Relaxed structures from a DFT study of the etch step HCl(g) → Cl (on 1 Hf) + H (on 1 O) (HCl splitting its H-Cl bond, starting over Hf and O) on bare amorphous HfO2

They can include metastable forms and reference structures, such as a clean host or a free molecule. Learned potentials proposed many of the starting structures, and made any amorphous part.

A slab (ClH7Hf28O59), relaxed in r2SCAN+rVV10 with the first 49 atoms held:
95
Lattice="11.0452 0 0 -0.3012 10.8186 0 0 0 27.5" pbc="T T F"
H 3.936 6.808 6
O 4.147 7.473 6.655
H 0.503 1.544 7.021
H 2.618 3.776 7.005
O 1.034 0.885 7.479
O 1.971 3.436 7.627
H 6.892 8.544 7.691
O 1.544 9.102 7.869
O 9.528 8.735 8.066
Hf 3.057 7.979 8.209
H 4.377 10.627 8.22
O 2.018 6.307 8.3
O 4.565 9.685 8.312
O 6.901 8.257 8.61
Hf -0.088 9.996 8.559
O 10.165 4.413 8.75
Hf 2.333 1.742 8.914
O 4.261 1.958 8.916
Hf 1.026 4.792 8.981
H 6.879 6.044 8.958
O 9.872 0.572 9.287
O 6.962 5.309 9.578
O 7.571 2.533 9.751
Hf 8.725 8.243 9.782
O 1.72 0.124 9.932
Hf 5.617 9.168 10.042
O 1.548 3.061 10.13
Hf 8.717 4.309 10.109
O 3.958 7.954 10.117
Hf 5.618 2.347 10.356
O 9.403 6.454 10.389
O 10.53 9.066 10.431
O 5.564 0.263 10.567
Hf 8.797 1.012 10.78
O 7.66 9.826 10.836
O 0.983 5.385 10.872
O 5.046 4.194 10.951
O 6.887 7.56 10.973
O 9.74 2.813 11.215
Hf 6.206 5.764 11.69
O 1.466 8.172 11.661
Hf 0.733 10.249 11.7
Hf -0.152 6.857 11.828
Hf 0.517 3.438 11.92
O 7.726 4.499 11.956
O 4.279 2.079 12.061
O 6.846 1.814 12.203
Hf 3.387 7.977 12.179
O 5.192 9.052 12.168
O 10.008 0.163 12.23
O 1.015 1.504 12.377
O 4.172 6.122 12.356
O 2.844 10.169 12.516
O 10.288 5.046 12.595
Hf 5.133 0.275 12.652
Hf 3.997 3.944 12.741
Hf 7.362 8.742 12.792
O 9.414 8.079 12.852
O 2.025 4.152 13.188
O 6.757 6.884 13.425
Hf 7.494 3.142 13.556
O 6.647 10.45 13.638
O 5.748 4.355 13.68
O 0.484 9.891 13.756
O 0.498 6.792 13.89
Hf 10.726 1.025 14.001
O 8.732 1.635 14.202
O -0.081 3.117 14.154
O 3.045 8.122 14.254
O 4.382 0.382 14.514
O 3.792 2.993 14.605
Hf 10.329 5.102 14.587
O 8.358 4.704 14.685
Hf 10.215 8.554 14.791
Hf 2.299 10.138 14.849
Hf 1.876 3.269 15.041
O 7.923 8.662 14.969
O 1.53 1.261 15.1
Hf 7.548 6.536 15.227
Hf 1.954 6.805 15.305
Hf 7.96 0.03 15.389
O 6.476 2.548 15.374
O 9.684 10.424 15.367
O 3.398 5.399 15.636
O 9.565 6.755 15.623
O 0.886 4.936 15.811
Hf 5.001 4.226 15.866
O 0.986 8.452 15.909
H 7.176 2.479 16.088
Hf 4.766 0.96 16.396
O 6.267 5.707 16.383
O 6.102 10.748 16.579
O 2.993 10.527 16.666
O 4.482 2.829 17.149
Cl 8.737 1.768 17.161

A slab (ClH7Hf28O59), relaxed in r2SCAN+rVV10 with the first 49 atoms held:
95
Lattice="11.0452 0 0 -0.3012 10.8186 0 0 0 27.5" pbc="T T F"
H 3.936 6.808 6
O 4.147 7.473 6.655
H 0.503 1.544 7.021
H 2.618 3.776 7.005
O 1.034 0.885 7.479
O 1.971 3.436 7.627
H 6.892 8.544 7.691
O 1.544 9.102 7.869
O 9.528 8.735 8.066
Hf 3.057 7.979 8.209
H 4.377 10.627 8.22
O 2.018 6.307 8.3
O 4.565 9.685 8.312
O 6.901 8.257 8.61
Hf -0.088 9.996 8.559
O 10.165 4.413 8.75
Hf 2.333 1.742 8.914
O 4.261 1.958 8.916
Hf 1.026 4.792 8.981
H 6.879 6.044 8.958
O 9.872 0.572 9.287
O 6.962 5.309 9.578
O 7.571 2.533 9.751
Hf 8.725 8.243 9.782
O 1.72 0.124 9.932
Hf 5.617 9.168 10.042
O 1.548 3.061 10.13
Hf 8.717 4.309 10.109
O 3.958 7.954 10.117
Hf 5.618 2.347 10.356
O 9.403 6.454 10.389
O 10.53 9.066 10.431
O 5.564 0.263 10.567
Hf 8.797 1.012 10.78
O 7.66 9.826 10.836
O 0.983 5.385 10.872
O 5.046 4.194 10.951
O 6.887 7.56 10.973
O 9.74 2.813 11.215
Hf 6.206 5.764 11.69
O 1.466 8.172 11.661
Hf 0.733 10.249 11.7
Hf -0.152 6.857 11.828
Hf 0.517 3.438 11.92
O 7.726 4.499 11.956
O 4.279 2.079 12.061
O 6.846 1.814 12.203
Hf 3.387 7.977 12.179
O 5.192 9.052 12.168
O 9.956 0.18 12.291
O 4.139 6.128 12.334
O 1 1.495 12.381
O 2.832 10.191 12.492
Hf 5.105 0.28 12.629
O 10.303 5.052 12.613
Hf 3.984 3.96 12.725
Hf 7.38 8.726 12.753
O 9.426 8.084 12.857
O 2.011 4.171 13.179
O 6.74 6.907 13.415
Hf 7.406 3.095 13.647
O 5.726 4.439 13.633
O 6.658 10.439 13.587
O 0.488 9.91 13.783
O 0.494 6.808 13.904
Hf 10.752 1.032 14.033
O -0.066 3.12 14.167
O 3.061 8.149 14.261
O 8.752 1.661 14.408
O 4.437 0.329 14.508
O 3.775 2.967 14.557
O 8.332 4.716 14.649
Hf 10.316 5.092 14.605
Hf 10.241 8.564 14.81
O 7.93 8.667 14.944
Hf 2.344 10.187 14.907
Hf 1.904 3.315 15.041
O 1.544 1.277 15.125
O 6.281 2.489 15.209
Hf 7.54 6.527 15.2
Hf 1.976 6.807 15.28
Hf 7.644 10.779 15.276
O 3.383 5.33 15.543
O 9.68 10.442 15.451
O 9.552 6.761 15.625
Hf 5.054 4.187 15.796
O 0.892 4.971 15.829
O 0.999 8.442 15.937
Hf 4.922 1.079 16.332
O 6.256 5.715 16.362
O 6.638 0.143 16.695
O 3.112 10.621 16.669
O 4.476 2.862 17.14
Cl 9.555 3.434 17.271
H 10.502 3.957 17.962

A slab (ClH7Hf28O59), relaxed in r2SCAN+rVV10 with the first 49 atoms held:
95
Lattice="11.0452 0 0 -0.3012 10.8186 0 0 0 27.5" pbc="T T F"
H 3.936 6.808 6
O 4.147 7.473 6.655
H 0.503 1.544 7.021
H 2.618 3.776 7.005
O 1.034 0.885 7.479
O 1.971 3.436 7.627
H 6.892 8.544 7.691
O 1.544 9.102 7.869
O 9.528 8.735 8.066
Hf 3.057 7.979 8.209
H 4.377 10.627 8.22
O 2.018 6.307 8.3
O 4.565 9.685 8.312
O 6.901 8.257 8.61
Hf -0.088 9.996 8.559
O 10.165 4.413 8.75
Hf 2.333 1.742 8.914
O 4.261 1.958 8.916
Hf 1.026 4.792 8.981
H 6.879 6.044 8.958
O 9.872 0.572 9.287
O 6.962 5.309 9.578
O 7.571 2.533 9.751
Hf 8.725 8.243 9.782
O 1.72 0.124 9.932
Hf 5.617 9.168 10.042
O 1.548 3.061 10.13
Hf 8.717 4.309 10.109
O 3.958 7.954 10.117
Hf 5.618 2.347 10.356
O 9.403 6.454 10.389
O 10.53 9.066 10.431
O 5.564 0.263 10.567
Hf 8.797 1.012 10.78
O 7.66 9.826 10.836
O 0.983 5.385 10.872
O 5.046 4.194 10.951
O 6.887 7.56 10.973
O 9.74 2.813 11.215
Hf 6.206 5.764 11.69
O 1.466 8.172 11.661
Hf 0.733 10.249 11.7
Hf -0.152 6.857 11.828
Hf 0.517 3.438 11.92
O 7.726 4.499 11.956
O 4.279 2.079 12.061
O 6.846 1.814 12.203
Hf 3.387 7.977 12.179
O 5.192 9.052 12.168
O 9.946 0.178 12.287
O 4.161 6.138 12.326
O 0.99 1.488 12.373
O 2.828 10.197 12.513
Hf 5.133 0.301 12.624
O 10.327 5.07 12.628
Hf 7.349 8.722 12.745
Hf 4 3.966 12.752
O 9.395 8.08 12.814
O 2.022 4.115 13.143
O 6.74 6.891 13.418
Hf 7.446 3.103 13.638
O 5.766 4.415 13.63
O 6.671 10.451 13.569
O 0.466 9.891 13.759
Hf 10.743 1.031 14.024
O 0.465 6.883 14.002
O -0.07 3.127 14.175
O 3.001 8.14 14.279
O 8.756 1.661 14.405
O 4.489 0.275 14.503
O 3.796 2.857 14.534
Hf 10.383 5.159 14.616
O 8.394 4.704 14.688
Hf 10.142 8.553 14.73
Hf 2.357 10.185 14.814
O 7.924 8.664 14.907
Hf 1.923 3.265 15.005
O 1.53 1.251 15.092
O 6.315 2.478 15.211
O 3.452 5.235 15.193
Hf 7.533 6.488 15.202
Hf 7.628 10.793 15.27
Hf 2.152 6.701 15.441
O 9.656 10.438 15.436
O 9.531 6.787 15.663
Hf 5.093 4.114 15.764
O 0.95 4.928 15.82
O 0.935 8.635 15.959
Hf 4.886 1.038 16.331
O 6.244 5.668 16.346
O 3.059 10.617 16.623
O 6.615 0.12 16.687
H 0.993 8.812 16.907
O 4.434 2.839 17.107
Cl 2.792 7.077 17.699

A slab (ClH7Hf28O59), relaxed in r2SCAN+rVV10 with the first 49 atoms held:
95
Lattice="11.0452 0 0 -0.3012 10.8186 0 0 0 27.5" pbc="T T F"
H 3.936 6.808 6
O 4.147 7.473 6.655
H 0.503 1.544 7.021
H 2.618 3.776 7.005
O 1.034 0.885 7.479
O 1.971 3.436 7.627
H 6.892 8.544 7.691
O 1.544 9.102 7.869
O 9.528 8.735 8.066
Hf 3.057 7.979 8.209
H 4.377 10.627 8.22
O 2.018 6.307 8.3
O 4.565 9.685 8.312
O 6.901 8.257 8.61
Hf -0.088 9.996 8.559
O 10.165 4.413 8.75
Hf 2.333 1.742 8.914
O 4.261 1.958 8.916
Hf 1.026 4.792 8.981
H 6.879 6.044 8.958
O 9.872 0.572 9.287
O 6.962 5.309 9.578
O 7.571 2.533 9.751
Hf 8.725 8.243 9.782
O 1.72 0.124 9.932
Hf 5.617 9.168 10.042
O 1.548 3.061 10.13
Hf 8.717 4.309 10.109
O 3.958 7.954 10.117
Hf 5.618 2.347 10.356
O 9.403 6.454 10.389
O 10.53 9.066 10.431
O 5.564 0.263 10.567
Hf 8.797 1.012 10.78
O 7.66 9.826 10.836
O 0.983 5.385 10.872
O 5.046 4.194 10.951
O 6.887 7.56 10.973
O 9.74 2.813 11.215
Hf 6.206 5.764 11.69
O 1.466 8.172 11.661
Hf 0.733 10.249 11.7
Hf -0.152 6.857 11.828
Hf 0.517 3.438 11.92
O 7.726 4.499 11.956
O 4.279 2.079 12.061
O 6.846 1.814 12.203
Hf 3.387 7.977 12.179
O 5.192 9.052 12.168
O 4.124 6.123 12.227
O 0.822 1.397 12.309
O 9.757 0.122 12.387
O 2.826 10.182 12.542
Hf 5.114 0.29 12.641
O 10.337 5.023 12.607
Hf 3.978 4.074 12.664
Hf 7.397 8.745 12.742
O 9.425 8.029 12.858
O 2.119 3.527 13.094
O 6.738 6.906 13.393
O 5.701 4.444 13.63
O 6.613 10.416 13.622
Hf 7.358 3.09 13.693
O 0.466 9.858 13.745
O 0.53 6.76 13.9
Hf 10.674 1.001 14.027
O 10.912 3.089 14.223
O 3.133 8.084 14.251
O 4.384 0.479 14.506
O 8.645 1.646 14.505
O 3.364 4.879 14.622
Hf 10.37 5.101 14.595
O 8.367 4.687 14.66
Hf 10.293 8.52 14.803
O 7.941 8.63 14.926
Hf 2.334 10.167 14.857
O 1.514 1.174 15.02
Hf 1.901 3.227 15.077
O 6.043 2.634 15.197
Hf 7.579 6.525 15.156
Hf 7.633 10.712 15.3
Hf 2.126 6.755 15.38
O 9.689 10.397 15.457
O 9.584 6.736 15.636
Hf 4.958 4.346 15.808
O 0.977 4.915 15.795
O 1.069 8.402 15.878
O 3.527 2.778 16.115
O 6.216 5.816 16.286
Hf 4.828 1.112 16.382
O 6.576 0.169 16.628
O 3.122 10.566 16.644
O 3.486 6.097 16.792
H 3.863 6.569 17.539
Cl 5.507 3.096 18.078
